Relaxed surfaces of WB (Pnma)

Miller indices refer to the conventional cell with roughly a = 6.0 Å, b = 3.1 Å, c = 4.5 Å. A slab's termination, or an adsorbate's site, needn't be the most stable one. Unless it was free, the lattice is the bulk crystal's, which may come from another functional.

A (210) slab (16 B and 16 W atoms), relaxed in r2SCAN:
32
Lattice="4.4998 0 0 0 8.5937 0 0 0 21.97" pbc="T T F"
B 3.945 4.052 7.387
B 2.805 8.349 7.387
B 0.523 2.662 7.636
B 1.727 6.959 7.636
W 2.821 2.037 7.748
W 3.928 6.334 7.748
W 0.574 0.329 8.028
W 1.676 4.626 8.028
B 4.016 1.736 9.569
B 2.734 6.033 9.569
W 3.954 4.036 9.747
W 2.796 8.332 9.747
W 1.682 2.337 10.11
W 0.567 6.634 10.11
B 0.492 0.347 10.263
B 1.758 4.644 10.263
B 2.742 3.756 11.707
B 4.008 8.053 11.707
W 3.932 1.766 11.86
W 2.817 6.063 11.86
W 1.704 0.068 12.223
W 0.546 4.364 12.223
B 1.766 2.367 12.401
B 0.484 6.664 12.401
W 2.824 3.774 13.942
W 3.926 8.071 13.942
W 0.572 2.066 14.222
W 1.678 6.363 14.222
B 2.773 1.441 14.334
B 3.976 5.738 14.334
B 1.695 0.051 14.583
B 0.555 4.348 14.583

A (210) slab with H2O added as an adsorbate (32 B, 2 H, 1 O and 32 W atoms), relaxed in r2SCAN with the first 32 atoms held:
67
Lattice="-8.9996 0 0 -4.4998 -8.5937 0 0 0 21.97" pbc="T T F"
B -9.555 -4.542 6.137
B -5.055 -4.542 6.137
B -6.194 -0.245 6.137
B -1.695 -0.245 6.137
B -8.476 -5.932 6.386
B -3.976 -5.932 6.386
B -7.273 -1.635 6.386
B -2.773 -1.635 6.386
W -10.678 -6.556 6.498
W -6.178 -6.556 6.498
W -9.571 -2.26 6.498
W -5.071 -2.26 6.498
W -12.925 -8.265 6.778
W -8.426 -8.265 6.778
W -7.324 -3.968 6.778
W -2.824 -3.968 6.778
B -9.483 -6.858 8.319
B -4.983 -6.858 8.319
B -6.266 -2.561 8.319
B -1.766 -2.561 8.319
W -9.546 -4.558 8.497
W -5.046 -4.558 8.497
W -6.203 -0.261 8.497
W -1.704 -0.261 8.497
W -11.817 -6.256 8.86
W -7.317 -6.256 8.86
W -8.432 -1.96 8.86
W -3.932 -1.96 8.86
B -13.008 -8.246 9.013
B -8.508 -8.246 9.013
B -7.241 -3.949 9.013
B -2.742 -3.949 9.013
B -10.76 -4.842 10.447
B -6.259 -4.842 10.455
B -4.992 -0.548 10.46
B -0.498 -0.543 10.458
W -9.565 -6.832 10.606
W -5.068 -6.827 10.608
W -6.181 -2.535 10.61
W -1.679 -2.535 10.604
W -11.799 -8.533 10.972
W -7.3 -8.548 10.988
W -8.454 -4.226 10.974
W -3.949 -4.213 10.981
B -11.743 -6.227 11.142
B -7.245 -6.225 11.145
B -8.523 -1.929 11.16
B -4.014 -1.93 11.16
W -10.676 -4.837 12.673
W -6.182 -4.825 12.692
W -5.076 -0.519 12.699
W -0.572 -0.498 12.688
W -8.431 -6.528 12.974
W -3.93 -6.532 12.973
B -9.511 -2.851 12.971
W -7.31 -2.227 12.972
W -2.833 -2.225 13.031
B -10.727 -7.155 13.088
B -6.223 -7.144 13.128
B -5.03 -2.862 13.076
B -11.809 -8.543 13.337
B -7.307 -8.518 13.332
B -3.954 -4.262 13.321
B -8.446 -4.244 13.329
O -2.608 -2.356 15.318
H -2.363 -3.268 15.522
H -1.859 -1.803 15.57

A (210) slab with NH3 added as an adsorbate (32 B, 3 H, 1 N and 32 W atoms), relaxed in r2SCAN with the first 32 atoms held:
68
Lattice="-8.9996 0 0 -4.4998 -8.5937 0 0 0 21.97" pbc="T T F"
B -9.555 -4.542 6.137
B -5.055 -4.542 6.137
B -6.194 -0.245 6.137
B -1.695 -0.245 6.137
B -8.476 -5.932 6.386
B -3.976 -5.932 6.386
B -7.273 -1.635 6.386
B -2.773 -1.635 6.386
W -10.678 -6.556 6.498
W -6.178 -6.556 6.498
W -9.571 -2.26 6.498
W -5.071 -2.26 6.498
W -12.925 -8.265 6.778
W -8.426 -8.265 6.778
W -7.324 -3.968 6.778
W -2.824 -3.968 6.778
B -9.483 -6.858 8.319
B -4.983 -6.858 8.319
B -6.266 -2.561 8.319
B -1.766 -2.561 8.319
W -9.546 -4.558 8.497
W -5.046 -4.558 8.497
W -6.203 -0.261 8.497
W -1.704 -0.261 8.497
W -11.817 -6.256 8.86
W -7.317 -6.256 8.86
W -8.432 -1.96 8.86
W -3.932 -1.96 8.86
B -13.008 -8.246 9.013
B -8.508 -8.246 9.013
B -7.241 -3.949 9.013
B -2.742 -3.949 9.013
B -6.259 -4.842 10.448
B -10.759 -4.841 10.455
B -4.998 -0.543 10.459
B -0.491 -0.549 10.462
W -9.568 -6.828 10.609
W -5.064 -6.832 10.606
W -6.177 -2.535 10.599
W -1.681 -2.534 10.611
W -11.799 -8.551 10.988
W -7.298 -8.532 10.972
W -8.448 -4.21 10.981
W -3.953 -4.225 10.974
B -11.746 -6.223 11.144
B -7.242 -6.226 11.143
B -8.513 -1.931 11.165
B -4.023 -1.927 11.161
W -10.682 -4.825 12.691
W -6.176 -4.835 12.674
W -5.073 -0.497 12.689
W -0.577 -0.517 12.701
W -8.432 -6.531 12.972
W -3.932 -6.525 12.974
B -5.01 -2.849 12.966
W -7.329 -2.226 13.048
W -2.809 -2.224 12.971
B -6.228 -7.153 13.087
B -10.722 -7.141 13.129
B -9.527 -2.862 13.069
B -11.81 -8.51 13.324
B -7.311 -8.541 13.339
B -8.455 -4.267 13.317
B -3.946 -4.241 13.33
N -7.117 -2.333 15.32
H -6.197 -2.679 15.57
H -7.806 -2.964 15.713
H -7.237 -1.417 15.736
